Relaxed point defects in BeTe (F-43m)

Each is one defect in a periodic cell, named by the atoms that it adds and removes. Nearby atoms may have rearranged, and its site needn't be the most stable one. Unless it was free, the lattice is the bulk crystal's, which may come from another functional.

Li in place of one Be atom (Be26LiTe27, charge -1), loosely relaxed in r2SCAN:
54
Lattice="-8.4875 0 8.4875 0 8.4875 8.4875 -8.4875 8.4875 0" pbc="T T T"
Te -4.247 4.253 4.246
Te -7.069 7.08 4.233
Te -9.905 9.903 4.246
Be -8.484 8.48 5.649
Be -5.668 5.661 5.664
Be -11.314 11.312 5.666
Be -5.662 11.317 5.66
Te -7.07 4.237 7.076
Te -9.904 7.087 7.076
Te -4.242 7.077 7.07
Te -12.738 9.903 7.072
Te -7.078 9.898 7.077
Te -9.903 12.742 7.076
Be -8.483 5.653 8.481
Be -11.327 8.486 8.491
Be -5.651 8.48 8.49
Be -14.136 11.316 8.522
Be -8.48 11.328 8.486
Be -11.317 14.146 8.517
Li -8.487 16.956 8.492
Te -9.896 4.253 9.9
Te -12.744 7.077 9.895
Te -7.078 7.079 9.905
Te -9.892 9.906 9.89
Te -4.247 9.905 9.908
Te -12.724 12.737 9.9
Te -7.076 12.749 9.903
Te -15.503 9.969 9.954
Te -9.965 15.502 9.968
Be -11.315 5.665 11.31
Be -14.143 8.523 11.315
Be -8.487 8.488 11.327
Be -16.947 11.31 11.318
Be -11.319 11.305 11.318
Be -5.666 11.316 11.313
Be -14.141 14.139 11.32
Be -8.519 14.141 11.325
Be -11.317 16.944 11.319
Te -9.895 7.073 12.735
Te -12.732 9.905 12.742
Te -7.069 9.907 12.737
Te -15.57 12.736 12.727
Te -9.906 12.73 12.729
Te -12.725 15.569 12.729
Be -11.308 8.515 14.15
Be -8.517 11.318 14.141
Be -11.315 14.14 14.145
Be -14.138 16.94 14.139
Be -16.94 14.142 14.152
Te -9.954 9.972 15.502
Te -15.495 15.511 15.499
Te -12.724 12.73 15.563
Be -14.144 14.137 16.939
Be -11.314 11.312 16.951

Cu in place of one Be atom (Be63CuTe64, charge -1), relaxed in r2SCAN:
128
Lattice="-11.3166 0 11.3166 0 11.3166 11.3166 -11.3166 11.3166 0" pbc="T T T"
Te -4.242 4.244 4.243
Te -7.075 7.076 4.242
Te -9.904 9.906 4.235
Te -12.73 12.731 4.236
Be -11.316 11.316 5.646
Be -5.659 5.658 5.659
Be -8.496 8.497 5.652
Be -14.137 14.138 5.653
Te -7.075 4.244 7.075
Te -9.903 7.072 7.069
Te -4.242 7.076 7.074
Te -12.73 9.906 7.073
Te -7.069 9.906 7.069
Te -15.563 12.732 7.07
Te -9.904 12.731 7.073
Te -12.73 15.566 7.07
Be -8.495 5.654 8.496
Be -11.318 8.484 8.485
Be -5.653 8.496 8.495
Be -14.149 11.314 8.486
Be -8.484 11.318 8.485
Be -16.979 14.138 8.496
Be -11.315 14.148 8.485
Be -14.137 16.981 8.497
Te -9.902 4.237 9.903
Te -12.73 7.074 9.905
Te -7.069 7.072 9.903
Te -15.562 9.906 9.905
Te -9.902 9.903 9.902
Te -4.236 9.905 9.904
Te -18.398 12.733 9.902
Te -12.732 12.733 9.902
Te -7.072 12.73 9.905
Te -15.563 15.566 9.904
Te -9.904 15.562 9.904
Te -12.73 18.4 9.905
Cu -11.321 0.015 11.316
Be -11.316 5.645 11.316
Be -14.149 8.484 11.316
Be -8.485 8.484 11.319
Be -16.989 11.317 11.316
Be -11.316 11.316 11.317
Be -5.645 11.316 11.317
Be -19.802 14.147 11.346
Be -14.148 14.148 11.319
Be -8.484 14.148 11.316
Be -16.975 16.975 11.33
Be -11.316 16.989 11.316
Be -14.146 19.805 11.348
Te -12.73 4.239 12.73
Te -15.564 7.072 12.73
Te -9.905 7.074 12.73
Te -18.398 9.905 12.729
Te -12.731 9.903 12.731
Te -7.073 9.905 12.73
Te -15.561 12.73 12.729
Te -9.902 12.733 12.732
Te -4.237 12.731 12.731
Te -18.38 15.572 12.734
Te -12.729 15.563 12.728
Te -7.071 15.566 12.729
Te -15.571 18.381 12.733
Te -9.904 18.4 12.729
Te -21.172 12.782 12.779
Te -12.777 21.177 12.778
Be -14.138 5.653 14.138
Be -16.981 8.496 14.138
Be -11.315 8.485 14.15
Be -19.804 11.346 14.145
Be -14.149 11.317 14.149
Be -8.485 11.314 14.149
Be -22.605 14.148 14.148
Be -16.976 14.147 14.148
Be -11.318 14.148 14.149
Be -5.654 14.139 14.138
Be -19.802 16.973 14.149
Be -14.147 16.977 14.148
Be -8.496 16.981 14.137
Be -16.972 19.802 14.149
Be -11.347 19.805 14.146
Be -14.148 22.604 14.147
Te -12.73 7.071 15.564
Te -15.565 9.906 15.564
Te -9.905 9.906 15.562
Te -18.38 12.736 15.571
Te -12.729 12.73 15.561
Te -7.07 12.731 15.563
Te -21.218 15.573 15.571
Te -15.56 15.562 15.56
Te -9.904 15.566 15.563
Te -18.388 18.391 15.561
Te -12.734 18.381 15.571
Te -15.571 21.22 15.571
Be -14.138 8.496 16.981
Be -16.975 11.332 16.975
Be -11.316 11.318 16.99
Be -19.803 14.148 16.973
Be -14.147 14.147 16.977
Be -8.496 14.139 16.98
Be -22.62 16.976 16.977
Be -16.975 16.973 16.976
Be -11.329 16.976 16.974
Be -19.802 19.802 16.977
Be -14.148 19.802 16.973
Be -16.975 22.622 16.976
Te -12.73 9.905 18.397
Te -15.571 12.736 18.38
Te -9.902 12.732 18.398
Te -18.391 15.562 18.391
Te -12.734 15.574 18.379
Te -21.217 18.382 18.379
Te -15.561 18.391 18.389
Te -18.38 21.219 18.38
Be -14.146 11.345 19.804
Be -16.973 14.148 19.803
Be -11.345 14.148 19.802
Be -19.803 16.978 19.803
Be -14.149 16.973 19.803
Be -22.603 19.805 19.805
Be -16.977 19.802 19.803
Be -19.803 22.603 19.804
Te -12.781 12.784 21.17
Te -15.572 15.574 21.218
Te -18.38 18.382 21.217
Te -21.175 21.178 21.174
Be -14.149 14.149 22.606
Be -16.977 16.977 22.621
Be -19.806 19.806 22.603

Cu in place of one Be atom (Be63CuTe64, atomic moments summing to 0.7 μB), relaxed in r2SCAN:
128
Lattice="-11.3166 0 11.3166 0 11.3166 11.3166 -11.3166 11.3166 0" pbc="T T T"
Be -2.815 0.009 2.816
Be -5.654 2.828 2.826
Be -8.488 5.658 2.829
Te -4.243 4.243 4.243
Te -7.073 7.073 4.243
Te -9.902 9.906 4.241
Te -12.723 12.733 4.239
Be -5.658 0.008 5.659
Be -8.49 2.829 5.662
Be -2.826 2.828 5.655
Be -11.32 5.661 5.657
Be -5.658 5.662 5.659
Be -14.143 8.49 5.66
Be -8.49 8.493 5.656
Be -11.313 11.317 5.656
Te -7.074 4.243 7.074
Te -9.903 7.072 7.069
Te -4.243 7.073 7.074
Te -12.731 9.905 7.072
Te -7.069 9.903 7.069
Te -15.562 12.729 7.071
Te -9.902 12.732 7.075
Te -12.732 15.562 7.069
Be -8.501 0.01 8.501
Be -5.662 2.828 8.491
Be -14.142 5.663 8.491
Be -8.49 5.661 8.49
Be -2.828 5.658 8.488
Be -16.973 8.49 8.49
Be -11.315 8.489 8.485
Be -5.655 8.493 8.49
Be -14.146 11.317 8.488
Be -8.484 11.315 8.485
Be -11.317 14.148 8.486
Be -11.313 19.794 8.478
Te -9.903 4.244 9.903
Te -12.728 7.08 9.905
Te -7.07 7.072 9.903
Te -15.561 9.905 9.902
Te -9.902 9.903 9.902
Te -4.24 9.906 9.902
Te -18.394 12.733 9.91
Te -12.731 12.733 9.902
Te -7.075 12.732 9.903
Te -15.565 15.562 9.901
Te -9.9 15.56 9.901
Te -12.732 18.385 9.901
Cu -11.317 0.032 11.315
Be -16.976 5.661 11.313
Be -11.316 5.659 11.317
Be -5.656 5.662 11.32
Be -14.148 8.489 11.318
Be -8.484 8.489 11.316
Be -16.978 11.317 11.32
Be -11.316 11.318 11.317
Be -5.655 11.316 11.314
Be -14.147 14.148 11.316
Be -8.485 14.148 11.318
Be -19.797 14.166 11.337
Be -11.316 16.976 11.316
Be -14.153 19.795 11.319
Be -8.48 19.795 11.315
Te -12.729 4.244 12.73
Te -15.564 7.072 12.73
Te -9.905 7.08 12.728
Te -18.392 9.906 12.731
Te -12.731 9.903 12.731
Te -7.072 9.905 12.731
Te -15.558 12.733 12.731
Te -9.901 12.732 12.732
Te -4.239 12.732 12.723
Te -18.38 15.573 12.734
Te -12.732 15.561 12.732
Te -7.068 15.562 12.732
Te -15.569 18.383 12.734
Te -9.901 18.385 12.732
Te -21.165 12.783 12.788
Te -12.76 21.146 12.762
Be -14.143 5.661 14.144
Be -8.49 5.663 14.143
Be -16.978 8.493 14.143
Be -11.317 8.489 14.149
Be -5.659 8.491 14.143
Be -14.148 11.316 14.149
Be -8.487 11.317 14.146
Be -16.975 14.148 14.148
Be -11.315 14.148 14.148
Be -14.146 16.977 14.148
Be -19.795 11.339 14.155
Be -22.613 14.168 14.155
Be -11.319 19.794 14.155
Te -12.73 7.072 15.563
Te -15.564 9.903 15.564
Te -9.902 9.905 15.561
Te -18.379 12.735 15.571
Te -12.731 12.733 15.558
Te -7.071 12.729 15.562
Te -21.216 15.575 15.571
Te -15.561 15.563 15.561
Te -9.901 15.562 15.564
Te -18.392 18.391 15.557
Te -12.733 18.383 15.569
Te -15.557 21.218 15.557
Be -11.313 5.662 16.977
Be -14.143 8.493 16.977
Be -8.489 8.49 16.973
Be -16.974 11.329 16.975
Be -11.32 11.317 16.978
Be -19.802 14.148 16.975
Be -14.147 14.148 16.975
Be -16.974 16.982 16.975
Te -12.731 9.905 18.392
Te -15.57 12.736 18.379
Te -9.91 12.733 18.393
Te -18.388 15.563 18.389
Te -12.734 15.575 18.378
Te -21.216 18.383 18.38
Te -15.557 18.392 18.392
Te -18.393 21.218 18.393
Be -14.154 11.339 19.794
Be -16.974 14.148 19.803
Be -11.337 14.167 19.796
Be -19.802 16.978 19.803
Te -12.786 12.784 21.161
Te -15.57 15.574 21.216
Te -18.381 18.384 21.216
Te -21.189 21.146 21.187
Be -14.152 14.166 22.614

P in place of one Te atom (Be64PTe63, charge -1), relaxed in r2SCAN:
128
Lattice="-11.3166 0 11.3166 0 11.3166 11.3166 -11.3166 11.3166 0" pbc="T T T"
Be -11.322 8.512 2.835
Be -14.122 11.311 2.835
Te -4.242 4.241 4.24
Te -7.076 7.077 4.24
Te -9.898 9.943 4.206
Te -12.693 12.739 4.205
Be -8.505 8.513 5.634
Be -11.323 11.312 5.635
Be -14.121 14.129 5.634
Be -5.66 5.656 5.656
Be -14.145 8.486 5.658
Be -16.973 11.311 5.66
Te -7.076 4.241 7.075
Te -9.903 7.074 7.073
Te -4.244 7.075 7.073
Te -12.732 9.903 7.072
Te -7.076 9.907 7.07
Te -15.56 12.732 7.073
Te -9.901 12.733 7.061
Te -12.727 15.558 7.071
Be -11.322 2.836 8.512
Be -8.504 5.633 8.512
Be -14.145 5.656 8.488
Be -16.975 8.486 8.488
Be -11.321 8.486 8.486
Be -5.661 8.49 8.491
Be -19.798 11.311 8.511
Be -14.146 11.311 8.486
Be -8.493 11.321 8.48
Be -16.999 14.129 8.513
Be -11.31 14.139 8.481
Be -14.143 16.973 8.49
Te -9.897 4.208 9.94
Te -12.732 7.074 9.901
Te -7.077 7.072 9.906
Te -15.561 9.903 9.901
Te -9.9 9.903 9.902
Te -4.24 9.907 9.906
Te -18.427 12.739 9.94
Te -12.731 12.734 9.903
Te -7.074 12.73 9.903
Te -15.562 15.558 9.906
Te -9.903 15.561 9.903
Te -12.728 18.393 9.906
Be -14.122 2.835 11.311
Be -11.322 5.635 11.311
Be -19.798 8.512 11.311
Be -14.147 8.486 11.312
Be -8.493 8.48 11.323
Be -16.997 11.312 11.31
Be -11.318 11.314 11.315
Be -5.651 11.321 11.322
Be -14.152 14.139 11.323
Be -8.486 14.146 11.316
Be -16.999 16.95 11.334
Be -11.311 16.982 11.322
Be -14.12 19.829 11.335
Be -22.46 11.489 11.49
Be -19.976 13.973 11.49
Te -12.693 4.208 12.736
Te -15.56 7.073 12.73
Te -9.902 7.063 12.731
Te -18.427 9.943 12.735
Te -12.731 9.903 12.733
Te -7.073 9.903 12.73
P -21.219 12.734 12.731
Te -15.572 12.733 12.732
Te -9.902 12.731 12.731
Te -4.232 12.733 12.73
Te -18.427 15.525 12.726
Te -12.73 15.561 12.729
Te -7.074 15.561 12.733
Te -15.56 18.39 12.732
Te -9.901 18.402 12.731
Te -12.693 21.259 12.726
Be -19.977 11.49 13.972
Be -22.46 13.973 13.973
Be -14.121 5.633 14.129
Be -16.999 8.512 14.128
Be -11.31 8.48 14.14
Be -14.153 11.321 14.141
Be -8.485 11.314 14.148
Be -11.317 14.146 14.148
Be -5.651 14.139 14.14
Be -8.492 16.981 14.141
Be -16.998 14.152 14.151
Be -19.798 16.951 14.152
Be -14.146 16.975 14.151
Be -16.973 19.802 14.151
Te -18.426 12.729 15.523
Te -21.224 15.525 15.523
Te -12.727 7.071 15.556
Te -15.563 9.907 15.557
Te -9.903 9.903 15.561
Te -12.73 12.73 15.56
Te -7.073 12.733 15.56
Te -15.56 15.562 15.56
Te -9.9 15.561 15.56
Te -18.389 18.39 15.561
Te -12.73 18.392 15.56
Te -15.559 21.22 15.56
Be -14.142 8.49 16.972
Be -16.999 11.335 16.95
Be -11.311 11.321 16.982
Be -14.146 14.15 16.976
Be -8.493 14.139 16.982
Be -19.798 14.152 16.951
Be -22.616 16.95 16.951
Be -16.975 16.973 16.975
Be -11.321 16.975 16.976
Be -19.799 19.802 16.977
Te -12.727 9.907 18.393
Te -15.56 12.734 18.39
Te -9.903 12.733 18.401
Te -18.39 15.561 18.389
Te -12.731 15.562 18.39
Te -21.217 18.39 18.39
Te -15.56 18.39 18.389
Te -18.389 21.22 18.391
Be -14.121 11.335 19.829
Be -16.974 14.15 19.803
Be -19.799 16.975 19.804
Be -22.615 19.829 19.83
Te -15.56 15.562 21.219
Te -18.39 18.392 21.219
Te -12.694 12.729 21.256
Te -21.223 21.259 21.256
Be -16.974 16.975 22.629

Sb in place of one Te atom (Be64SbTe63, charge -1), relaxed in r2SCAN:
128
Lattice="-11.3166 0 11.3166 0 11.3166 11.3166 -11.3166 11.3166 0" pbc="T T T"
Be -5.654 2.826 2.828
Be -8.488 5.66 2.827
Be -11.318 8.498 2.832
Be -14.132 11.313 2.832
Te -4.243 4.244 4.243
Te -7.074 7.075 4.243
Te -9.899 9.905 4.242
Te -12.733 12.736 4.245
Be -11.318 11.313 5.646
Be -8.489 2.826 5.662
Be -5.66 5.655 5.656
Be -14.146 8.485 5.659
Be -8.501 8.491 5.653
Be -14.142 14.132 5.655
Te -7.073 4.244 7.073
Te -9.904 7.074 7.072
Te -4.243 7.074 7.073
Te -12.731 9.902 7.072
Te -7.074 9.904 7.071
Te -15.56 12.73 7.073
Te -9.902 12.732 7.069
Te -12.73 15.561 7.072
Be -11.316 2.828 8.503
Be -14.145 5.657 8.487
Be -8.5 5.653 8.491
Be -16.974 8.486 8.487
Be -11.32 8.483 8.487
Be -5.66 8.488 8.489
Be -19.8 11.313 8.5
Be -14.146 11.311 8.486
Be -8.488 11.317 8.483
Be -16.978 14.131 8.491
Be -11.314 14.142 8.483
Be -14.143 16.971 8.49
Te -9.895 4.245 9.902
Te -12.729 7.07 9.903
Te -7.073 7.073 9.903
Te -15.56 9.902 9.902
Te -9.902 9.903 9.902
Te -4.242 9.904 9.903
Te -18.388 12.736 9.9
Te -12.731 12.732 9.901
Te -7.072 12.733 9.902
Te -15.561 15.561 9.902
Te -9.901 15.561 9.901
Te -12.73 18.392 9.902
Be -14.13 2.829 11.316
Be -11.316 5.641 11.316
Be -19.801 8.498 11.314
Be -14.145 8.483 11.313
Be -8.489 8.481 11.318
Be -16.986 11.313 11.314
Be -11.317 11.314 11.315
Be -5.654 11.317 11.318
Be -14.149 14.143 11.318
Be -8.486 14.145 11.316
Be -16.978 16.969 11.33
Be -11.314 16.977 11.318
Be -14.14 19.807 11.33
Be -22.594 11.35 11.355
Be -19.836 14.108 11.351
Te -12.731 4.245 12.737
Te -15.56 7.074 12.729
Te -9.902 7.07 12.731
Te -18.39 9.904 12.733
Te -12.731 9.903 12.731
Te -7.073 9.903 12.731
Sb -21.219 12.74 12.73
Te -15.564 12.733 12.73
Te -9.902 12.732 12.731
Te -4.239 12.732 12.731
Te -18.389 15.562 12.726
Te -12.731 15.561 12.732
Te -7.072 15.561 12.73
Te -15.56 18.391 12.733
Te -9.902 18.394 12.731
Te -12.73 21.22 12.728
Be -14.141 5.653 14.133
Be -16.979 8.491 14.132
Be -11.314 8.482 14.144
Be -14.149 11.317 14.144
Be -8.486 11.314 14.147
Be -19.842 11.352 14.106
Be -22.599 14.108 14.113
Be -16.989 14.146 14.146
Be -11.317 14.145 14.147
Be -19.803 16.958 14.146
Be -16.974 19.8 14.15
Be -14.147 16.974 14.15
Te -12.73 7.073 15.559
Te -15.561 9.904 15.559
Te -9.901 9.903 15.56
Te -18.391 12.729 15.558
Te -12.731 12.733 15.56
Te -7.073 12.732 15.561
Te -21.224 15.562 15.56
Te -15.562 15.56 15.56
Te -9.902 15.561 15.56
Te -18.391 18.388 15.558
Te -12.731 18.39 15.561
Te -15.56 21.219 15.56
Be -14.143 8.488 16.973
Be -16.98 11.33 16.969
Be -11.314 11.317 16.979
Be -19.803 14.145 16.96
Be -14.146 14.148 16.977
Be -22.619 16.969 16.971
Be -16.975 16.973 16.975
Be -11.32 16.974 16.977
Be -19.8 19.8 16.976
Be -16.973 22.627 16.976
Te -12.73 9.904 18.39
Te -15.56 12.734 18.389
Te -9.901 12.732 18.393
Te -18.39 15.56 18.386
Te -12.73 15.56 18.393
Te -21.216 18.391 18.389
Te -15.561 18.39 18.389
Te -18.389 21.219 18.389
Be -14.14 11.33 19.809
Be -16.972 14.148 19.802
Be -19.799 16.974 19.802
Be -22.618 19.807 19.809
Te -12.729 12.728 21.221
Te -15.557 15.56 21.219
Te -18.389 18.391 21.218
Te -21.221 21.221 21.218
Be -16.972 16.974 22.629

Sb in place of one Te atom (Be64SbTe63, atomic moments summing to 0.6 μB), relaxed in r2SCAN:
128
Lattice="-11.3166 0 11.3166 0 11.3166 11.3166 -11.3166 11.3166 0" pbc="T T T"
Be -5.658 5.658 0
Be -11.318 8.491 2.832
Te -4.24 4.239 4.242
Te -7.075 7.069 4.241
Te -9.894 9.89 4.248
Te -12.7 12.72 4.214
Be -2.815 2.834 5.645
Be -11.316 5.658 5.659
Be -5.661 5.659 5.656
Be -14.147 8.487 5.661
Be -8.491 8.486 5.659
Be -2.83 8.492 5.66
Be -11.301 11.312 5.65
Te -7.074 4.239 7.076
Te -9.9 7.071 7.076
Te -4.244 7.064 7.073
Te -12.73 9.905 7.069
Te -7.073 9.901 7.073
Te -15.56 12.729 7.073
Te -9.898 12.731 7.073
Te -12.73 15.556 7.069
Be -5.671 2.835 8.501
Be -14.143 5.654 8.49
Be -8.492 5.662 8.488
Be -16.971 8.487 8.485
Be -11.316 8.488 8.484
Be -5.656 8.492 8.486
Be -14.145 11.313 8.488
Be -8.486 11.314 8.488
Be -11.314 14.14 8.486
Be -14.142 16.976 8.49
Be -8.487 16.974 8.488
Te -9.91 4.248 9.901
Te -12.732 7.078 9.901
Te -7.07 7.07 9.9
Te -15.565 9.906 9.904
Te -9.903 9.899 9.903
Te -4.244 9.901 9.903
Te -18.42 12.721 9.931
Te -12.733 12.728 9.901
Te -7.071 12.73 9.901
Te -15.563 15.556 9.903
Te -9.902 15.556 9.9
Te -12.728 18.385 9.905
Be -8.52 2.878 11.347
Be -11.32 5.667 11.313
Be -5.658 5.662 11.321
Be -19.802 8.491 11.315
Be -14.149 8.488 11.316
Be -8.485 8.486 11.316
Be -22.618 11.331 11.327
Be -16.984 11.313 11.332
Be -11.316 11.315 11.317
Be -5.657 11.315 11.317
Be -14.147 14.14 11.319
Be -8.486 14.144 11.316
Be -11.312 16.972 11.32
Be -14.143 19.804 11.321
Te -12.73 4.247 12.724
Te -15.558 7.071 12.732
Te -9.903 7.075 12.731
Te -18.387 9.89 12.738
Te -12.73 9.899 12.73
Te -7.073 9.899 12.732
Sb -21.218 12.672 12.731
Te -15.56 12.731 12.735
Te -9.901 12.729 12.731
Te -4.242 12.731 12.727
Te -18.39 15.565 12.741
Te -12.733 15.556 12.73
Te -7.07 15.556 12.732
Te -15.562 18.387 12.73
Te -9.902 18.392 12.731
Te -12.733 21.208 12.726
Be -11.282 2.877 14.115
Be -14.145 5.662 14.142
Be -16.975 8.486 14.142
Be -11.317 8.487 14.147
Be -19.817 11.331 14.136
Be -14.145 11.314 14.147
Be -8.486 11.315 14.146
Be -2.819 11.313 14.132
Be -11.317 14.144 14.147
Be -5.656 14.14 14.144
Be -14.146 16.974 14.146
Be -8.49 16.972 14.143
Be -16.97 19.805 14.146
Be -8.483 5.668 14.15
Be -16.979 14.14 14.154
Te -12.733 7.07 15.563
Te -15.56 9.901 15.56
Te -9.901 9.899 15.56
Te -18.384 12.724 15.566
Te -12.731 12.73 15.561
Te -7.071 12.728 15.563
Te -21.21 15.565 15.561
Te -15.558 15.561 15.56
Te -9.901 15.556 15.562
Te -18.387 18.394 15.562
Te -12.736 18.387 15.565
Te -15.555 21.221 15.559
Be -11.311 5.662 16.975
Be -16.975 11.326 16.975
Be -11.316 11.315 16.976
Be -19.795 14.141 16.971
Be -14.148 14.144 16.977
Be -8.489 14.14 16.977
Be -16.976 16.971 16.974
Be -19.803 19.805 16.979
Be -16.974 22.629 16.975
Te -12.731 9.901 18.389
Te -15.56 12.728 18.39
Te -9.906 12.732 18.391
Te -18.389 15.56 18.392
Te -12.731 15.561 18.386
Te -21.219 18.387 18.388
Te -15.559 18.382 18.389
Te -18.389 21.221 18.394
Be -14.144 11.326 19.805
Be -8.501 11.312 19.812
Be -16.972 14.144 19.803
Be -11.326 14.142 19.809
Be -22.629 19.803 19.805
Te -12.735 12.724 21.214
Te -15.563 15.561 21.219
Te -18.384 18.388 21.213
Te -21.225 21.206 21.214
Be -14.139 14.141 22.624

Sb in place of one Te atom (Be64SbTe63, charge +1, atomic moments summing to 1.2 μB), relaxed in r2SCAN:
128
Lattice="-11.3166 0 11.3166 0 11.3166 11.3166 -11.3166 11.3166 0" pbc="T T T"
Be -5.659 5.658 0.003
Be -8.488 8.493 0.012
Be -0.037 2.831 2.844
Be -8.484 5.653 2.832
Be -2.835 5.661 2.835
Be -11.304 8.493 2.828
Be -5.654 8.488 2.837
Te -4.241 4.239 4.245
Te -7.072 7.072 4.245
Te -9.896 9.904 4.247
Te -12.732 12.717 4.247
Be -2.836 2.839 5.665
Be -11.313 5.658 5.658
Be -5.659 5.66 5.658
Be -0.009 5.657 5.661
Be -14.144 8.486 5.659
Be -8.481 8.487 5.664
Be -2.831 8.487 5.66
Be -11.307 11.313 5.668
Be -5.642 11.314 5.675
Be -8.48 14.135 5.669
Te -7.072 4.239 7.075
Te -9.901 7.069 7.073
Te -4.241 7.065 7.075
Te -12.731 9.897 7.074
Te -7.069 9.898 7.075
Te -15.559 12.72 7.073
Te -9.899 12.727 7.08
Te -12.729 15.554 7.073
Be -5.651 2.839 8.48
Be -14.143 5.655 8.49
Be -8.483 5.661 8.481
Be -2.828 5.66 8.488
Be -16.974 8.486 8.489
Be -11.313 8.484 8.49
Be -5.656 8.486 8.485
Be -0.009 8.491 8.485
Be -14.14 11.315 8.493
Be -8.483 11.311 8.494
Be -2.84 11.317 8.476
Be -11.314 14.142 8.495
Be -5.657 14.14 8.489
Be -8.487 16.973 8.492
Te -9.91 4.233 9.903
Te -12.729 7.069 9.904
Te -7.072 7.066 9.903
Te -15.559 9.897 9.902
Te -9.903 9.896 9.903
Te -4.242 9.901 9.901
Te -18.386 12.716 9.9
Te -12.729 12.726 9.904
Te -7.072 12.729 9.903
Te -15.559 15.554 9.904
Te -9.899 15.557 9.902
Te -12.728 18.389 9.905
Be -8.474 2.83 11.275
Be -11.313 5.662 11.32
Be -5.656 5.656 11.306
Be -14.143 8.485 11.32
Be -8.485 8.489 11.316
Be -2.829 8.492 11.305
Be -16.966 11.314 11.326
Be -11.313 11.314 11.32
Be -5.663 11.313 11.316
Be -14.139 14.142 11.319
Be -8.486 14.143 11.319
Be -2.843 14.143 11.315
Be -11.314 16.969 11.318
Te -12.73 4.233 12.723
Te -15.56 7.069 12.732
Te -9.901 7.073 12.732
Te -18.386 9.905 12.736
Te -12.729 9.896 12.73
Te -7.073 9.897 12.734
Te -15.553 12.726 12.734
Te -9.901 12.728 12.732
Te -4.25 12.728 12.73
Te -18.4 15.537 12.743
Te -12.731 15.557 12.733
Te -7.07 15.557 12.73
Te -15.559 18.386 12.735
Te -9.9 18.381 12.733
Te -12.719 21.236 12.736
Sb -21.199 12.702 12.754
Be -8.491 5.66 14.142
Be -11.317 8.489 14.148
Be -5.66 8.486 14.145
Be -14.139 11.311 14.15
Be -8.488 11.315 14.144
Be -2.84 11.318 14.142
Be -11.314 14.144 14.147
Be -5.663 14.144 14.147
Be -14.14 16.972 14.146
Be -19.78 11.357 14.172
Be -16.964 14.134 14.153
Te -12.731 7.066 15.561
Te -15.558 9.899 15.563
Te -9.899 9.897 15.56
Te -18.361 12.727 15.589
Te -12.729 12.729 15.561
Te -7.073 12.727 15.56
Te -21.207 15.54 15.552
Te -15.557 15.558 15.562
Te -9.903 15.557 15.563
Te -18.39 18.385 15.56
Te -12.729 18.389 15.559
Te -15.56 21.214 15.561
Be -8.488 8.486 16.973
Be -11.317 11.313 16.969
Be -5.662 11.316 16.971
Be -14.144 14.14 16.976
Be -8.486 14.144 16.97
Be -16.975 16.971 16.975
Te -12.732 9.901 18.391
Te -15.558 12.726 18.391
Te -9.902 12.728 18.383
Te -18.387 15.559 18.393
Te -12.732 15.56 18.385
Te -21.215 18.386 18.391
Te -15.559 18.383 18.391
Te -18.388 21.214 18.389
Be -8.49 11.317 19.792
Be -11.319 14.143 19.788
Te -12.751 12.739 21.198
Te -15.564 15.559 21.218
Te -18.39 18.389 21.221
Te -21.213 21.233 21.228
Be -11.348 11.365 22.595
